Relaxed structures from a DFT study of the intrinsic stacking fault on (111) in a random zinc-blende CdTe0.833Se0.167 alloy

They can include metastable forms and reference structures, such as a clean host or a free molecule. Learned potentials proposed many of the starting structures, and made any amorphous part.

The alloy (Cd72Se12Te60), relaxed in r2SCAN:
144
Lattice="13.7572 -7.9427 0 0 15.8854 0 2.2929 1.3238 22.4795" pbc="T T T"
Cd 9.142 -2.638 0.424
Cd 4.608 5.313 0.429
Cd 2.16 9.331 0.41
Cd 11.499 9.279 0.448
Cd 0.11 13.149 0.418
Cd 4.421 13.143 0.392
Cd 13.754 -2.469 0.547
Cd 6.897 1.314 0.495
Cd 2.294 1.358 0.48
Cd 9.228 5.241 0.485
Cd 6.865 9.245 0.472
Cd 11.566 1.273 0.637
Se 13.731 -2.576 3.244
Te 4.54 13.223 3.231
Te 9.235 -2.61 3.25
Te 6.933 1.344 3.325
Se 11.504 1.298 3.331
Te 2.278 1.374 3.306
Te 9.194 5.228 3.316
Te 13.765 5.232 3.26
Te 4.554 5.288 3.261
Te 2.191 9.255 3.251
Te 6.861 9.253 3.296
Te 11.5 9.318 3.274
Cd 13.762 -5.106 4.175
Cd 6.877 -1.353 4.163
Cd 11.571 -1.26 4.154
Cd 2.19 6.565 4.154
Cd 6.866 6.583 4.243
Cd 11.491 6.641 4.179
Cd 4.521 10.567 4.212
Cd 9.167 10.615 4.205
Cd 2.265 14.582 4.243
Cd 9.319 2.551 4.295
Cd 13.648 2.594 4.308
Cd 4.604 2.652 4.284
Te 13.769 -5.291 7.024
Te 6.912 -1.296 7.001
Te 11.473 -1.251 6.994
Se 9.247 2.617 6.993
Se 13.692 2.643 6.996
Te 2.271 6.648 7
Te 11.466 6.554 7.012
Te 4.529 10.595 7.043
Te 9.163 10.586 7.039
Te 4.627 2.648 7.123
Te 6.871 6.577 7.075
Te 2.277 14.555 7.072
Cd 7.051 1.378 7.93
Cd 11.477 1.439 7.918
Cd 9.174 5.14 7.891
Cd 13.754 5.157 7.917
Cd 2.129 9.336 7.906
Cd 9.196 -2.635 7.986
Cd 13.738 -2.63 7.971
Cd 11.463 9.227 7.971
Cd 6.852 9.263 8.001
Cd 4.623 13.264 7.988
Cd 2.298 1.322 8.09
Cd 4.54 5.318 8.08
Te 9.107 5.273 10.732
Te 2.271 9.261 10.75
Te 9.18 -2.655 10.829
Te 13.815 -2.692 10.788
Se 2.32 1.34 10.778
Te 6.869 1.351 10.773
Te 11.493 1.356 10.761
Se 4.544 5.26 10.765
Te 13.782 5.306 10.758
Te 11.471 9.249 10.808
Te 6.855 9.257 10.834
Te 4.609 13.307 10.819
Cd 4.499 2.7 11.595
Cd 6.729 6.536 11.648
Cd 13.867 -5.389 11.66
Cd 11.516 -1.319 11.707
Cd 2.396 6.579 11.662
Cd 11.43 6.564 11.703
Cd 4.538 10.632 11.726
Cd 2.295 14.689 11.683
Cd 6.915 -1.279 11.837
Cd 9.182 2.652 11.756
Cd 13.779 2.678 11.809
Cd 9.176 10.573 11.836
Te 4.592 2.6 14.442
Te 13.741 -5.325 14.49
Se 6.914 -1.348 14.518
Te 11.432 -1.344 14.532
Te 2.307 6.609 14.498
Te 11.43 6.616 14.538
Te 6.856 6.654 14.484
Se 9.143 10.634 14.518
Te 2.334 14.53 14.528
Te 9.173 2.635 14.576
Te 13.77 2.682 14.637
Te 4.613 10.648 14.561
Cd 11.373 -4.047 15.385
Cd 4.712 -0.083 15.395
Cd 9.07 -0.06 15.431
Cd 2.301 3.936 15.443
Cd 6.846 3.993 15.439
Cd 9.148 8.09 15.366
Cd 6.978 11.988 15.38
Cd 13.755 -0.019 15.48
Cd 13.777 7.913 15.458
Cd 4.57 7.978 15.496
Cd 11.442 3.983 15.613
Cd 2.33 11.912 15.666
Te 11.464 -3.985 18.229
Te 4.595 -0.077 18.238
Te 9.181 7.93 18.203
Te 6.84 11.944 18.223
Te 9.185 0.029 18.261
Te 13.778 0.078 18.312
Te 2.296 3.962 18.264
Te 6.891 3.985 18.269
Se 11.504 3.978 18.287
Te 13.759 7.839 18.282
Te 4.524 8.012 18.325
Se 2.279 11.889 18.361
Cd 9.293 5.244 19.125
Cd 9.162 -2.646 19.19
Cd 13.753 -2.612 19.197
Cd 2.3 1.285 19.172
Cd 6.856 1.315 19.211
Cd 11.461 1.454 19.178
Cd 13.767 5.138 19.165
Cd 4.584 5.332 19.223
Cd 11.477 9.243 19.199
Cd 6.903 9.278 19.179
Cd 4.472 13.161 19.263
Cd 2.267 9.393 19.378
Te 9.119 -2.653 22.009
Te 13.8 -2.595 22.027
Te 2.328 1.275 22.004
Te 6.868 1.294 22.035
Te 11.53 1.369 22.023
Te 13.82 5.205 22.009
Te 9.2 5.287 21.963
Te 4.537 5.358 22.05
Te 11.479 9.243 22.026
Te 6.808 9.317 22.005
Se 4.545 13.175 21.955
Se 2.27 9.322 22.08

The alloy (Cd72Se12Te60), relaxed in r2SCAN:
144
Lattice="13.7572 -7.9427 0 0 15.8854 0 -2.2929 1.3238 22.4791" pbc="T T T"
Cd 4.603 5.32 0.432
Cd 2.158 9.331 0.413
Cd 0.098 13.146 0.419
Cd 4.423 13.144 0.378
Cd 11.498 -6.608 0.454
Cd 9.143 -2.638 0.455
Cd 6.901 1.308 0.477
Cd 2.281 1.358 0.486
Cd 9.232 5.243 0.48
Cd -0.004 5.468 0.538
Cd 6.867 9.256 0.469
Cd 11.565 1.271 0.643
Se -0.03 5.359 3.235
Te 4.55 13.216 3.215
Te 11.505 -6.569 3.281
Te 9.239 -2.617 3.283
Te 6.951 1.331 3.305
Se 11.51 1.295 3.338
Te 2.257 1.376 3.311
Te 9.214 5.232 3.31
Te 4.543 5.303 3.263
Te 2.186 9.253 3.255
Te 6.869 9.265 3.294
Te -0.006 13.17 3.262
Cd 9.18 -5.285 4.238
Cd 6.871 -1.357 4.181
Cd 11.584 -1.262 4.166
Cd 4.617 2.644 4.217
Cd -0.012 2.849 4.21
Cd 2.165 6.566 4.167
Cd 6.881 6.585 4.207
Cd 11.498 6.652 4.215
Cd 4.519 10.563 4.204
Cd 2.269 14.568 4.204
Cd 9.323 2.556 4.285
Cd -0.106 10.538 4.325
Te 6.889 -1.3 7.019
Te 11.507 -1.252 7.007
Te 4.641 2.633 7.046
Se 9.25 2.63 6.982
Te 2.219 6.649 7.014
Te 6.895 6.575 7.033
Se -0.062 10.592 7.014
Te 4.52 10.585 7.037
Te 2.286 14.529 7.03
Te -0.015 2.683 7.067
Te 11.479 6.577 7.052
Te 9.177 10.553 7.073
Cd 9.207 -2.635 7.919
Cd 7.053 1.393 7.914
Cd 11.468 1.444 7.909
Cd 9.184 5.146 7.903
Cd 4.538 5.314 7.941
Cd 2.131 9.339 7.939
Cd 0.015 13.108 7.934
Cd 4.601 -2.643 8.017
Cd 2.307 1.311 7.974
Cd 6.829 9.243 7.989
Cd -0.025 5.315 8.116
Cd 11.479 9.227 8.09
Te 11.471 1.328 10.749
Te 9.189 5.308 10.748
Se 11.496 -6.615 10.777
Te 9.246 -2.691 10.753
Te 2.25 1.337 10.809
Te 6.939 1.349 10.761
Se -0.036 5.255 10.789
Te 4.505 5.309 10.772
Te 2.244 9.271 10.785
Te 6.872 9.26 10.822
Te 0.016 13.274 10.776
Te 4.594 -2.653 10.852
Cd -0.106 2.698 11.63
Cd 9.285 10.502 11.641
Cd 11.568 -1.358 11.657
Cd 6.952 -1.327 11.7
Cd 4.6 2.647 11.7
Cd 2.125 6.572 11.669
Cd 6.849 6.575 11.717
Cd 11.474 6.727 11.666
Cd 2.303 -1.305 11.837
Cd 9.213 2.684 11.807
Cd -0.039 10.634 11.768
Cd 4.562 10.568 11.831
Te 6.848 -1.347 14.526
Te 11.475 -1.329 14.494
Te -0.003 2.606 14.469
Te 4.589 2.636 14.537
Te 6.849 6.617 14.548
Te 11.51 6.584 14.515
Te 2.264 6.667 14.499
Se 4.549 10.631 14.514
Te 9.156 10.562 14.476
Se 2.321 14.532 14.518
Te 9.189 2.685 14.636
Te 0.031 10.649 14.589
Cd 4.482 -0.054 15.411
Cd 2.273 3.994 15.426
Cd 4.565 8.092 15.373
Cd 6.785 11.835 15.374
Cd 2.398 11.991 15.396
Cd 0.122 15.8 15.399
Cd 11.459 -3.997 15.451
Cd 9.166 -0.017 15.478
Cd 9.2 7.917 15.451
Cd -0.026 7.976 15.513
Cd 6.85 3.975 15.604
Cd 11.499 3.975 15.672
Te 4.601 0.034 18.245
Te 4.6 7.932 18.209
Te 2.26 11.948 18.236
Te 6.882 11.9 18.219
Te 0.01 15.807 18.241
Te 11.466 -3.978 18.271
Te 9.196 0.077 18.311
Te 2.314 3.985 18.26
Se 6.917 3.974 18.281
Te 9.178 7.839 18.275
Te -0.059 8.012 18.339
Se 11.452 3.947 18.364
Cd 4.711 5.244 19.129
Cd 4.588 -2.637 19.184
Cd 9.163 -2.611 19.203
Cd 2.273 1.317 19.207
Cd 6.877 1.45 19.174
Cd 9.178 5.137 19.157
Cd 0.006 5.327 19.219
Cd 6.898 9.245 19.197
Cd 11.473 9.228 19.172
Cd 2.322 9.28 19.184
Cd -0.113 13.162 19.269
Cd 11.437 1.451 19.382
Te 9.207 -2.597 22.033
Te 2.274 1.3 22.032
Te 6.949 1.36 22.021
Te 9.23 5.198 22.001
Te 4.612 5.29 21.967
Te -0.048 5.355 22.046
Te 6.892 9.245 22.025
Te 11.493 9.214 22.003
Te 2.223 9.323 22.009
Se -0.046 13.175 21.959
Te 4.541 13.241 22.003
Se 11.439 1.378 22.083

The alloy (Cd72Se12Te60), relaxed in r2SCAN:
144
Lattice="13.7572 -7.9427 0 0 15.8854 0 0 -2.6476 22.4793" pbc="T T T"
Cd 9.141 -2.642 0.43
Cd 4.606 5.31 0.426
Cd 2.152 9.334 0.413
Cd 0.108 13.146 0.424
Cd 4.417 13.146 0.398
Cd 11.495 -6.611 0.466
Cd 13.754 -2.475 0.531
Cd 2.295 1.35 0.48
Cd 6.904 1.311 0.492
Cd 9.232 5.241 0.48
Cd 6.86 9.251 0.458
Cd 11.569 1.275 0.642
Te 4.531 -2.657 3.238
Se 13.73 -2.576 3.225
Te 11.501 -6.576 3.294
Te 9.235 -2.612 3.256
Te 6.939 1.34 3.32
Se 11.514 1.311 3.338
Te 2.272 1.357 3.306
Te 9.209 5.23 3.31
Te 4.55 5.293 3.257
Te 2.18 9.268 3.255
Te 6.865 9.261 3.282
Te 0.009 13.17 3.268
Cd 11.576 -1.252 4.132
Cd 2.18 6.575 4.138
Cd 9.167 -5.273 4.218
Cd 6.873 -1.357 4.166
Cd 0.01 2.843 4.166
Cd 6.879 6.587 4.207
Cd 11.503 6.63 4.209
Cd 4.524 10.565 4.199
Cd 2.252 -1.314 4.276
Cd 4.6 2.647 4.254
Cd 9.318 2.555 4.293
Cd 13.651 2.606 4.354
Te 6.898 -1.303 7.004
Te 11.485 -1.242 6.97
Se 9.241 2.627 6.99
Te 0.022 2.677 7.014
Se 13.696 2.665 7.047
Te 11.483 6.527 7.048
Te 6.895 6.578 7.037
Te 2.253 6.664 6.982
Te 4.539 10.579 7.03
Te 9.158 -5.308 7.051
Te 2.26 -1.349 7.112
Te 4.613 2.647 7.086
Cd 11.484 -6.661 7.929
Cd 9.212 -2.623 7.95
Cd 7.035 1.388 7.892
Cd 11.466 1.436 7.911
Cd 9.165 5.142 7.925
Cd 2.143 9.341 7.919
Cd 4.618 -2.649 7.994
Cd 13.736 -2.612 7.993
Cd 4.546 5.337 7.989
Cd 6.843 9.238 8.012
Cd 2.294 1.325 8.075
Cd 13.755 5.159 8.059
Te 6.847 1.342 10.732
Te 11.537 -6.68 10.76
Te 4.557 -2.628 10.824
Te 9.212 -2.637 10.788
Se 2.268 1.277 10.763
Te 11.483 1.383 10.752
Te 0.003 5.278 10.814
Te 4.552 5.297 10.824
Te 9.17 5.264 10.772
Te 2.278 9.341 10.766
Te 6.871 9.252 10.85
Se 0.029 13.223 10.752
Cd 2.18 -1.279 11.604
Cd 4.446 2.575 11.639
Cd 11.572 6.504 11.62
Cd 9.235 -5.32 11.704
Cd 6.896 -1.302 11.715
Cd 0.114 2.577 11.672
Cd 2.258 6.689 11.742
Cd 0.002 10.717 11.724
Cd 11.49 -1.265 11.775
Cd 9.146 2.618 11.762
Cd 6.883 6.587 11.828
Cd 4.586 10.611 11.836
Te 9.142 -5.325 14.529
Te 2.285 -1.371 14.451
Te 6.878 -1.33 14.548
Te 0.011 2.628 14.504
Te 4.563 2.683 14.477
Te 11.445 6.582 14.46
Se 6.852 6.656 14.513
Se 4.614 10.558 14.517
Te 11.478 -1.279 14.615
Te 9.14 2.648 14.579
Te 2.326 6.684 14.572
Te 0.044 10.558 14.555
Cd 13.748 -7.985 15.45
Cd 6.777 -4.026 15.404
Cd 4.553 0.019 15.428
Cd 6.845 4.12 15.378
Cd 9.084 7.858 15.381
Cd 4.696 8.014 15.39
Cd 2.424 11.834 15.407
Cd 11.46 -3.981 15.464
Cd 2.276 4.006 15.488
Cd 11.489 3.955 15.473
Cd 9.146 -0.003 15.613
Cd 0.034 7.933 15.673
Te 6.895 -3.935 18.241
Te 6.885 3.963 18.213
Te 9.171 7.931 18.224
Te 4.551 7.975 18.231
Te 2.305 11.842 18.248
Te 11.487 -3.891 18.301
Te -0.001 -0.01 18.269
Te 4.602 0.015 18.26
Se 9.212 0.005 18.287
Te 11.468 3.874 18.294
Te 2.231 4.041 18.32
Se 13.744 -0.025 18.365
Cd 7.001 1.273 19.124
Cd 11.457 -6.579 19.196
Cd 4.572 -2.652 19.209
Cd 9.17 -2.52 19.177
Cd 11.474 1.167 19.163
Cd 2.294 1.36 19.215
Cd 4.604 5.309 19.185
Cd 9.184 5.277 19.202
Cd 6.873 9.28 19.183
Cd 0.01 13.202 19.184
Cd 2.181 9.192 19.265
Cd 13.731 -2.523 19.375
Te 11.503 -6.574 22.028
Te 4.58 -2.677 22.032
Te 9.244 -2.607 22.023
Te 11.529 1.231 22.006
Te 6.908 1.314 21.963
Te 2.245 1.377 22.043
Te 4.507 5.345 22.01
Te 9.184 5.273 22.028
Se 2.251 9.204 21.957
Te 6.823 9.269 22.003
Te 0.03 13.186 22.014
Se 13.732 -2.594 22.077

The alloy (Cd72Se12Te60), relaxed in r2SCAN:
144
Lattice="13.7572 -7.9427 0 0 15.8854 0 -2.2929 1.3238 22.4792" pbc="T T T"
Cd 9.138 -2.635 0.422
Cd 4.612 5.316 0.425
Cd 2.159 9.321 0.412
Cd 0.103 13.144 0.413
Cd 4.417 13.141 0.406
Cd 11.501 -6.603 0.468
Cd 6.901 1.315 0.495
Cd 2.291 1.353 0.486
Cd 9.243 5.249 0.489
Cd 6.867 9.254 0.452
Cd 11.566 1.272 0.615
Cd -0.002 5.464 0.551
Te 9.218 -2.598 3.249
Se -0.024 5.358 3.248
Te 4.524 13.218 3.244
Te 11.503 -6.555 3.296
Te 6.938 1.34 3.323
Se 11.508 1.303 3.308
Te 2.27 1.365 3.313
Te 9.229 5.238 3.318
Te 4.565 5.296 3.258
Te 2.184 9.237 3.253
Te 6.862 9.266 3.279
Te -0.008 13.161 3.255
Cd 11.568 -1.253 4.121
Cd 9.161 -5.257 4.203
Cd 6.854 -1.352 4.178
Cd 0.012 2.839 4.204
Cd 2.193 6.549 4.162
Cd 6.897 6.592 4.202
Cd 11.514 6.661 4.213
Cd 4.511 10.552 4.199
Cd 2.236 14.57 4.239
Cd 9.326 2.553 4.271
Cd 4.605 2.651 4.252
Cd -0.107 10.526 4.312
Te 9.158 -5.274 7.03
Te 6.876 -1.304 7.013
Te 11.474 -1.243 6.952
Se 9.255 2.627 6.964
Te 2.268 6.617 7.007
Te 6.914 6.574 7.025
Te 11.514 6.564 7.047
Se -0.058 10.58 6.996
Te 4.508 10.577 7.028
Te 0.029 2.668 7.058
Te 4.62 2.661 7.079
Te 2.237 14.522 7.065
Cd 11.47 -3.905 7.933
Cd 9.17 0.119 7.895
Cd 11.467 3.84 7.883
Cd 7.062 3.874 7.885
Cd 9.211 7.934 7.946
Cd 0.003 8.065 7.907
Cd 4.552 -0.024 7.979
Cd 4.6 7.911 7.969
Cd 2.128 11.829 7.952
Cd 6.823 11.916 7.977
Cd -0.007 0.012 8.112
Cd 2.314 3.997 8.101
Te 9.156 0.045 10.741
Te 6.894 3.95 10.73
Te 11.473 3.975 10.724
Te 0.022 7.93 10.737
Te 11.529 -3.989 10.761
Se 0.035 0.027 10.805
Te 4.494 0.033 10.812
Se 2.282 3.945 10.781
Te 4.577 7.918 10.81
Te 9.242 7.933 10.778
Te 2.247 11.932 10.805
Te 6.837 11.908 10.809
Cd 0.114 2.59 11.632
Cd 9.19 -5.282 11.693
Cd 6.843 -1.285 11.699
Cd 11.454 -1.315 11.68
Cd 4.509 2.739 11.66
Cd 2.278 6.477 11.664
Cd 6.925 6.6 11.707
Cd 11.613 6.655 11.673
Cd 9.187 2.683 11.8
Cd -0.034 10.563 11.761
Cd 4.535 10.582 11.825
Cd 2.173 14.604 11.78
Te 6.824 -1.339 14.53
Te 11.445 -1.33 14.515
Te 0.047 2.58 14.479
Te 4.578 2.664 14.506
Te 2.286 6.649 14.501
Te 6.861 6.631 14.541
Te 11.542 6.557 14.525
Se 4.546 10.639 14.513
Te 9.138 10.577 14.52
Se 2.301 14.532 14.475
Te 9.184 2.684 14.631
Te 0.026 10.627 14.583
Cd 11.487 -4.014 15.421
Cd 4.452 -0.032 15.37
Cd 9.227 7.908 15.432
Cd 4.572 8.098 15.372
Cd 6.765 11.851 15.404
Cd 2.385 11.996 15.372
Cd 0.135 15.786 15.435
Cd 9.139 -0.012 15.495
Cd 2.285 3.996 15.477
Cd -0.023 7.952 15.492
Cd 6.847 3.986 15.586
Cd 11.501 3.952 15.682
Te 4.587 0.043 18.214
Te 4.605 7.937 18.209
Te 6.871 11.91 18.243
Te 2.252 11.95 18.217
Te 11.475 -3.981 18.253
Te 9.183 0.078 18.322
Te 2.317 3.989 18.298
Se 6.914 3.979 18.264
Te 9.185 7.841 18.263
Te -0.058 8.005 18.323
Te 0.01 15.806 18.268
Se 11.45 3.94 18.37
Cd 9.176 5.14 19.146
Cd 4.722 5.253 19.135
Cd 4.568 -2.622 19.178
Cd 9.174 -2.616 19.196
Cd 2.277 1.314 19.223
Cd 6.858 1.457 19.162
Cd -0.002 5.33 19.23
Cd 6.907 9.245 19.195
Cd 11.469 9.234 19.18
Cd 2.319 9.283 19.169
Cd -0.113 13.153 19.276
Cd 11.44 1.44 19.376
Te 9.213 -2.597 22.03
Te 2.284 1.292 22.046
Te 6.94 1.368 22.008
Te 9.233 5.203 21.989
Te 4.626 5.292 21.973
Te 6.901 9.248 22.025
Te 11.494 9.218 22.011
Te 2.223 9.318 21.997
Se -0.042 13.168 21.966
Te 4.527 13.244 21.998
Se 11.443 1.368 22.078
Te -0.045 5.353 22.056

The alloy (Cd72Se12Te60), relaxed in r2SCAN:
144
Lattice="13.7572 -7.9427 0 0 15.8854 0 0 -2.6476 22.4786" pbc="T T T"
Cd 9.132 -2.636 0.42
Cd 4.612 5.318 0.425
Cd 2.156 9.327 0.412
Cd 0.102 13.147 0.416
Cd 4.416 13.145 0.394
Cd 11.501 -6.6 0.473
Cd 6.903 1.315 0.491
Cd 2.294 1.356 0.494
Cd 9.24 5.245 0.485
Cd 0.001 5.467 0.548
Cd 6.862 9.258 0.461
Cd 11.561 1.276 0.619
Te 4.524 -2.673 3.235
Te 9.22 -2.605 3.246
Se 13.739 -2.581 3.244
Te 11.506 -6.559 3.301
Te 6.94 1.338 3.32
Se 11.5 1.303 3.311
Te 2.274 1.366 3.32
Te 9.226 5.23 3.316
Te 13.747 5.218 3.258
Te 4.566 5.296 3.256
Te 2.185 9.239 3.253
Te 6.868 9.265 3.286
Cd 11.569 -1.257 4.11
Cd 9.167 -5.26 4.215
Cd 6.855 -1.357 4.165
Cd 2.239 -1.319 4.235
Cd 0.013 2.844 4.199
Cd 2.198 6.554 4.165
Cd 6.898 6.589 4.2
Cd 11.507 6.655 4.217
Cd 4.515 10.548 4.202
Cd 9.32 2.552 4.289
Cd 13.646 2.58 4.307
Cd 4.612 2.653 4.253
Te 11.476 -1.244 6.941
Te 9.16 -5.271 7.043
Te 6.882 -1.308 6.999
Se 9.249 2.634 6.985
Se 13.693 2.629 6.99
Te 2.276 6.623 7.011
Te 6.909 6.575 7.024
Te 4.519 10.566 7.031
Te 2.239 -1.368 7.06
Te 0.021 2.687 7.051
Te 4.626 2.674 7.081
Te 11.494 6.561 7.051
Cd 9.174 0.114 7.882
Cd 11.472 3.838 7.9
Cd 7.06 3.89 7.92
Cd 0.002 8.058 7.902
Cd 2.129 11.812 7.927
Cd 6.824 -3.964 7.986
Cd 11.463 -3.893 7.953
Cd 4.562 -0.017 7.951
Cd 4.606 7.905 7.998
Cd 9.192 7.936 7.962
Cd 13.741 -7.92 8.062
Cd 2.312 4 8.097
Te 9.172 0.016 10.728
Te 11.499 3.966 10.74
Te 0.017 7.906 10.734
Te 6.835 -3.967 10.819
Te 11.52 -3.967 10.783
Se 0.02 0.048 10.752
Te 4.514 0.039 10.778
Se 2.272 3.948 10.777
Te 6.887 3.983 10.768
Te 4.58 7.898 10.843
Te 9.21 7.941 10.795
Te 2.251 11.902 10.772
Cd 2.166 -1.285 11.647
Cd 0.104 2.594 11.622
Cd 4.493 2.734 11.647
Cd 11.607 6.674 11.622
Cd 9.187 -5.27 11.708
Cd 6.848 -1.272 11.712
Cd 9.188 2.654 11.749
Cd 2.265 6.472 11.689
Cd 11.462 -1.303 11.754
Cd 13.751 2.584 11.773
Cd 6.92 6.619 11.825
Cd 4.54 10.574 11.823
Te 9.125 -5.315 14.537
Te 2.298 -1.378 14.49
Te 6.875 -1.318 14.546
Te 0.012 2.626 14.47
Te 4.576 2.724 14.491
Te 2.315 6.642 14.53
Te 11.459 6.606 14.465
Se 6.862 6.671 14.512
Se 4.606 10.552 14.51
Te 11.469 -1.293 14.599
Te 9.153 2.663 14.571
Te 0.049 10.518 14.598
Cd 6.758 -4.017 15.402
Cd 4.561 0.049 15.422
Cd 6.867 4.141 15.39
Cd 9.092 7.87 15.389
Cd 4.674 7.997 15.357
Cd 2.425 11.82 15.422
Cd 11.461 -3.991 15.454
Cd 0.004 -0.03 15.461
Cd 2.264 3.991 15.506
Cd 11.504 3.966 15.461
Cd 9.152 0.008 15.598
Cd 0.034 7.886 15.676
Te 6.885 -3.935 18.237
Te 6.897 3.966 18.222
Te 9.172 7.932 18.231
Te 4.539 7.968 18.204
Te 11.487 -3.895 18.291
Te 0.001 -0.004 18.279
Te 4.607 0.023 18.259
Se 9.213 0.006 18.273
Te 11.473 3.881 18.285
Te 2.229 4.034 18.331
Te 2.305 11.837 18.262
Se 13.746 -0.043 18.365
Cd 11.477 1.169 19.143
Cd 7.009 1.274 19.127
Cd 11.456 -6.576 19.204
Cd 4.569 -2.645 19.213
Cd 9.167 -2.522 19.157
Cd 2.3 1.355 19.228
Cd 4.607 5.309 19.175
Cd 9.193 5.28 19.213
Cd 6.859 9.275 19.166
Cd 0.011 13.205 19.188
Cd 2.179 9.182 19.266
Cd 13.726 -2.535 19.385
Te 11.503 -6.564 22.035
Te 4.576 -2.673 22.039
Te 9.235 -2.605 22.004
Te 11.527 1.234 21.987
Te 6.915 1.32 21.966
Te 9.191 5.28 22.039
Te 4.513 5.35 22.002
Se 2.248 9.2 21.958
Te 6.817 9.269 21.988
Te 0.032 13.193 22.019
Se 13.732 -2.599 22.083
Te 2.25 1.382 22.054

The alloy (Cd72Se12Te60), relaxed in r2SCAN:
144
Lattice="13.7572 -7.9427 0 0 15.8854 0 2.2929 1.3238 22.4786" pbc="T T T"
Cd 9.132 -2.635 0.426
Cd 4.609 5.316 0.43
Cd 2.161 9.324 0.407
Cd 0.104 13.144 0.42
Cd 4.416 13.143 0.393
Cd 13.753 -2.475 0.55
Cd 6.896 1.312 0.492
Cd 2.289 1.359 0.485
Cd 9.241 5.242 0.488
Cd 6.858 9.251 0.454
Cd 11.501 9.28 0.475
Cd 11.563 1.268 0.618
Se 13.73 -2.58 3.247
Te 2.195 9.243 3.249
Te 4.526 13.221 3.233
Te 9.222 -2.598 3.253
Te 6.939 1.339 3.322
Se 11.503 1.295 3.31
Te 2.268 1.376 3.311
Te 9.233 5.227 3.318
Te 13.752 5.222 3.261
Te 4.57 5.298 3.263
Te 6.866 9.263 3.279
Te 11.505 9.327 3.303
Cd 11.569 -1.256 4.138
Cd 13.766 -5.097 4.208
Cd 6.854 -1.354 4.171
Cd 2.192 6.554 4.154
Cd 6.908 6.59 4.202
Cd 11.509 6.657 4.22
Cd 4.523 10.56 4.203
Cd 9.162 10.628 4.202
Cd 2.243 14.58 4.231
Cd 9.325 2.546 4.287
Cd 13.648 2.576 4.292
Cd 4.608 2.651 4.252
Te 6.881 -1.311 7.007
Te 11.47 -1.246 6.972
Se 9.255 2.621 6.982
Se 13.684 2.625 6.974
Te 2.255 6.614 6.997
Te 6.927 6.576 7.024
Te 4.532 10.587 7.03
Te 9.153 10.618 7.03
Te 13.773 -5.26 7.06
Te 4.62 2.655 7.08
Te 11.494 6.566 7.054
Te 2.245 14.532 7.056
Cd 9.161 0.111 7.914
Cd 13.758 0.124 7.922
Cd 11.47 3.843 7.89
Cd 7.058 3.878 7.888
Cd 4.594 7.903 7.927
Cd 2.117 11.82 7.882
Cd 11.452 -3.907 7.964
Cd 4.57 -0.031 7.987
Cd 9.206 7.956 7.976
Cd 6.843 11.93 8.02
Cd 2.316 3.993 8.093
Cd 13.744 7.96 8.078
Te 6.885 3.963 10.728
Te 11.498 3.981 10.732
Te 2.226 11.916 10.723
Te 11.506 -3.999 10.794
Te 4.528 0.007 10.819
Te 9.139 0.023 10.762
Te 13.779 -0.003 10.756
Se 2.283 3.933 10.773
Te 4.562 7.903 10.762
Te 9.235 7.979 10.812
Se 13.786 7.975 10.768
Te 6.865 11.924 10.859
Cd 13.869 -5.359 11.613
Cd 4.507 2.716 11.646
Cd 11.458 -1.314 11.686
Cd 9.194 2.684 11.747
Cd 2.279 6.467 11.656
Cd 6.91 6.623 11.689
Cd 11.609 6.672 11.657
Cd 4.513 10.578 11.717
Cd 2.167 14.58 11.681
Cd 6.848 -1.29 11.831
Cd 13.751 2.631 11.803
Cd 9.189 10.62 11.842
Te 13.745 -5.327 14.457
Se 6.903 -1.348 14.514
Te 11.409 -1.345 14.52
Te 4.602 2.612 14.49
Te 2.276 6.585 14.495
Te 11.469 6.635 14.503
Te 6.887 6.68 14.523
Se 9.15 10.647 14.525
Te 2.324 14.499 14.53
Te 9.176 2.651 14.571
Te 13.763 2.667 14.633
Te 4.603 10.638 14.553
Cd 11.388 -4.042 15.383
Cd 4.697 -0.09 15.386
Cd 9.057 -0.047 15.42
Cd 9.193 8.104 15.372
Cd 6.97 11.985 15.371
Cd 13.732 -0.032 15.482
Cd 2.288 3.924 15.463
Cd 6.862 4.013 15.459
Cd 13.797 7.924 15.467
Cd 4.55 7.963 15.47
Cd 11.451 4.002 15.593
Cd 2.321 11.89 15.675
Te 11.47 -3.981 18.227
Te 4.591 -0.082 18.235
Te 9.202 7.935 18.208
Te 6.838 11.942 18.215
Te 9.18 0.035 18.25
Te 13.774 0.075 18.313
Te 2.293 3.961 18.281
Te 6.901 3.99 18.287
Se 11.507 3.987 18.27
Te 13.767 7.848 18.286
Te 4.522 8.006 18.306
Se 2.281 11.881 18.365
Cd 9.305 5.25 19.135
Cd 9.161 -2.642 19.174
Cd 13.751 -2.61 19.212
Cd 2.307 1.284 19.187
Cd 6.85 1.314 19.21
Cd 11.457 1.461 19.162
Cd 13.77 5.141 19.152
Cd 4.586 5.335 19.224
Cd 6.904 9.271 19.157
Cd 11.489 9.253 19.212
Cd 4.474 13.158 19.265
Cd 2.27 9.383 19.375
Te 9.113 -2.648 21.995
Te 13.793 -2.597 22.041
Te 2.323 1.273 22.017
Te 6.862 1.295 22.036
Te 11.524 1.368 22.008
Te 13.821 5.201 21.994
Te 9.207 5.29 21.972
Te 11.483 9.247 22.038
Te 6.806 9.313 21.987
Se 4.541 13.17 21.956
Te 4.538 5.358 22.052
Se 2.271 9.313 22.076
